Relaxed structures: Rb2LiCrH6

In Rb2LiCrH6, every Rb atom was replaced by K, Cs or Tl. Each began in the structure of Rb2LiCrH6, and the atoms and the lattice relaxed within its symmetry.

Rb2LiCrH6 (P-3m1), spin-polarized, relaxed in WC (GPAW):
{"group": "P-3m1", "cell": {"a": 5.884, "c": 4.977}, "sites": [["Cr", "1b", 0, 0, 0.5], ["H", "6i", 0.1347, 0.2693, 0.7132], ["Li", "1a", 0, 0, 0], ["Rb", "2d", "1/3", "2/3", 0.2576]]}

Rb2LiCrH6 (P-3m1), spin-polarized, relaxed in MS2 (GPAW):
{"group": "P-3m1", "cell": {"a": 5.946, "c": 4.967}, "sites": [["Cr", "1b", 0, 0, 0.5], ["H", "6i", 0.1347, 0.2694, 0.716], ["Li", "1a", 0, 0, 0], ["Rb", "2d", "1/3", "2/3", 0.2513]]}

K2LiCrH6 (P-3m1), spin-polarized, relaxed in WC (GPAW):
{"group": "P-3m1", "cell": {"a": 5.655, "c": 4.956}, "sites": [["Cr", "1b", 0, 0, 0.5], ["H", "6i", 0.1399, 0.2799, 0.7133], ["K", "2d", "1/3", "2/3", 0.2733], ["Li", "1a", 0, 0, 0]]}

K2LiCrH6 (P-3m1), spin-polarized, relaxed in MS2 (GPAW):
{"group": "P-3m1", "cell": {"a": 5.697, "c": 4.936}, "sites": [["Cr", "1b", 0, 0, 0.5], ["H", "6i", 0.1403, 0.2807, 0.7165], ["K", "2d", "1/3", "2/3", 0.2661], ["Li", "1a", 0, 0, 0]]}

Cs2LiCrH6 (P-3m1), spin-polarized, relaxed in WC (GPAW):
{"group": "P-3m1", "cell": {"a": 6.142, "c": 4.994}, "sites": [["Cr", "1b", 0, 0, 0.5], ["Cs", "2d", "1/3", "2/3", 0.2399], ["H", "6i", 0.1292, 0.2584, 0.7128], ["Li", "1a", 0, 0, 0]]}

Cs2LiCrH6 (P-3m1), spin-polarized, relaxed in MS2 (GPAW):
{"group": "P-3m1", "cell": {"a": 6.245, "c": 5.008}, "sites": [["Cr", "1b", 0, 0, 0.5], ["Cs", "2d", "1/3", "2/3", 0.2388], ["H", "6i", 0.1284, 0.2567, 0.715], ["Li", "1a", 0, 0, 0]]}

Tl2LiCrH6 (P-3m1), spin-polarized, relaxed in WC (GPAW):
{"group": "P-3m1", "cell": {"a": 5.335, "c": 5.006}, "sites": [["Cr", "1b", 0, 0, 0.5], ["H", "6i", 0.1483, 0.2966, 0.7073], ["Li", "1a", 0, 0, 0], ["Tl", "2d", "1/3", "2/3", 0.2506]]}

Tl2LiCrH6 (P-3m1), spin-polarized, relaxed in MS2 (GPAW):
{"group": "P-3m1", "cell": {"a": 5.505, "c": 4.975}, "sites": [["Cr", "1b", 0, 0, 0.5], ["H", "6i", 0.1446, 0.2892, 0.7127], ["Li", "1a", 0, 0, 0], ["Tl", "2d", "1/3", "2/3", 0.265]]}

Cs2LiCrH6 (P-3m1), held on the lattice of Rb2LiCrH6, spin-polarized, relaxed in PBEsol (VASP):
{"group": "P-3m1", "cell": {"a": 5.882, "c": 4.954}, "sites": [["Cr", "1b", 0, 0, 0.5], ["Cs", "2d", "1/3", "2/3", 0.2219], ["H", "6i", 0.1334, 0.2669, 0.7156], ["Li", "1a", 0, 0, 0]]}

Cs2LiCrH6 (P-3m1), held on the lattice of Rb2LiCrH6, spin-polarized, relaxed in WC (GPAW):
{"group": "P-3m1", "cell": {"a": 5.884, "c": 4.977}, "sites": [["Cr", "1b", 0, 0, 0.5], ["Cs", "2d", "1/3", "2/3", 0.223], ["H", "6i", 0.1338, 0.2676, 0.7141], ["Li", "1a", 0, 0, 0]]}

Cs2LiCrH6 (P-3m1), held on the lattice of Rb2LiCrH6, spin-polarized, relaxed in MS2 (GPAW):
{"group": "P-3m1", "cell": {"a": 5.946, "c": 4.967}, "sites": [["Cr", "1b", 0, 0, 0.5], ["Cs", "2d", "1/3", "2/3", 0.2233], ["H", "6i", 0.1335, 0.267, 0.7167], ["Li", "1a", 0, 0, 0]]}
